Relaxed structures: Fd-3m Ge(110) on I-4 BAsO4(100)

4 cells of Ge(110) on 3 of BAsO4(100), with [1-10] along [011]; the film is strained by +4.2% and −3.7% in the plane and +0.4% along its normal. The learned potential PET-MAD placed the film on the substrate, for up to three pairs of terminations. DFT then relaxed up to 6 Å on each side of the interface, with the rest of the substrate held and the rest of the film rigid, and the same atoms of each slab alone.

The strained slab of Fd-3m Ge(110) alone (Ge88H8), relaxed in r2SCAN+rVV10:
96
Lattice="4.4472 6.8046 0 -8.8945 6.8046 0 0 0 35.84" pbc="T T F"
Ge 0.292 4.841 7.131
Ge -7.178 7.342 7.12
Ge 2.516 8.244 7.131
Ge -4.955 10.745 7.12
Ge -1.798 3.84 7.924
Ge 0.426 7.242 7.924
Ge -5.09 8.341 7.918
Ge -2.866 11.743 7.918
Ge 0.97 3.955 9.418
Ge -3.417 4.857 9.441
Ge -3.461 7.342 9.443
Ge 3.194 7.358 9.418
Ge -7.807 8.257 9.418
Ge -1.193 8.259 9.441
Ge -1.238 10.744 9.443
Ge -5.584 11.66 9.418
Ge -2.33 3.95 11.479
Ge -0.063 4.844 11.47
Ge -6.79 7.357 11.473
Ge -0.106 7.353 11.479
Ge 2.161 8.246 11.47
Ge -4.526 8.251 11.485
Ge -4.566 10.759 11.473
Ge -2.302 11.653 11.485
Ge 1.009 3.952 13.493
Ge -3.413 4.849 13.493
Ge -3.439 7.354 13.493
Ge 3.232 7.354 13.493
Ge -7.86 8.252 13.493
Ge -1.189 8.252 13.493
Ge -1.215 10.757 13.493
Ge -5.636 11.654 13.493
Ge -2.327 3.952 15.502
Ge -0.077 4.849 15.502
Ge -6.774 7.354 15.502
Ge -0.103 7.354 15.502
Ge -4.524 8.252 15.502
Ge 2.147 8.252 15.502
Ge -4.55 10.757 15.502
Ge -2.301 11.654 15.502
Ge 1.009 3.952 17.511
Ge -3.413 4.849 17.51
Ge -3.439 7.354 17.511
Ge 3.232 7.354 17.511
Ge -7.86 8.252 17.51
Ge -1.189 8.252 17.51
Ge -1.215 10.757 17.511
Ge -5.636 11.654 17.51
Ge -2.327 3.952 19.519
Ge -0.077 4.849 19.519
Ge -6.774 7.354 19.519
Ge -0.103 7.354 19.519
Ge -4.524 8.252 19.519
Ge 2.147 8.252 19.519
Ge -4.55 10.757 19.519
Ge -2.301 11.654 19.519
Ge 1.009 3.952 21.528
Ge -3.413 4.849 21.528
Ge -3.439 7.354 21.528
Ge 3.232 7.354 21.528
Ge -7.86 8.252 21.528
Ge -1.189 8.252 21.528
Ge -1.215 10.757 21.528
Ge -5.636 11.654 21.528
Ge -2.326 3.952 23.535
Ge -0.075 4.847 23.534
Ge -6.774 7.354 23.535
Ge -0.103 7.354 23.535
Ge -4.522 8.249 23.534
Ge 2.149 8.249 23.534
Ge -4.55 10.756 23.535
Ge -2.299 11.652 23.534
Ge 1.006 3.952 25.546
Ge -3.413 4.846 25.544
Ge -3.442 7.354 25.546
Ge 3.229 7.354 25.546
Ge -7.86 8.248 25.544
Ge -1.189 8.248 25.544
Ge -1.218 10.757 25.546
Ge -5.636 11.65 25.544
Ge -2.322 3.929 27.526
Ge -0.089 4.867 27.526
Ge -6.77 7.331 27.526
Ge -0.099 7.331 27.526
Ge -4.536 8.27 27.526
Ge 2.135 8.27 27.526
Ge -4.546 10.733 27.526
Ge -2.313 11.672 27.526
H -3.115 4.403 28.759
H 0.701 4.39 28.759
H -7.562 7.806 28.759
H -3.746 7.793 28.759
H -0.891 7.806 28.759
H 2.925 7.793 28.759
H -5.338 11.208 28.759
H -1.523 11.195 28.759
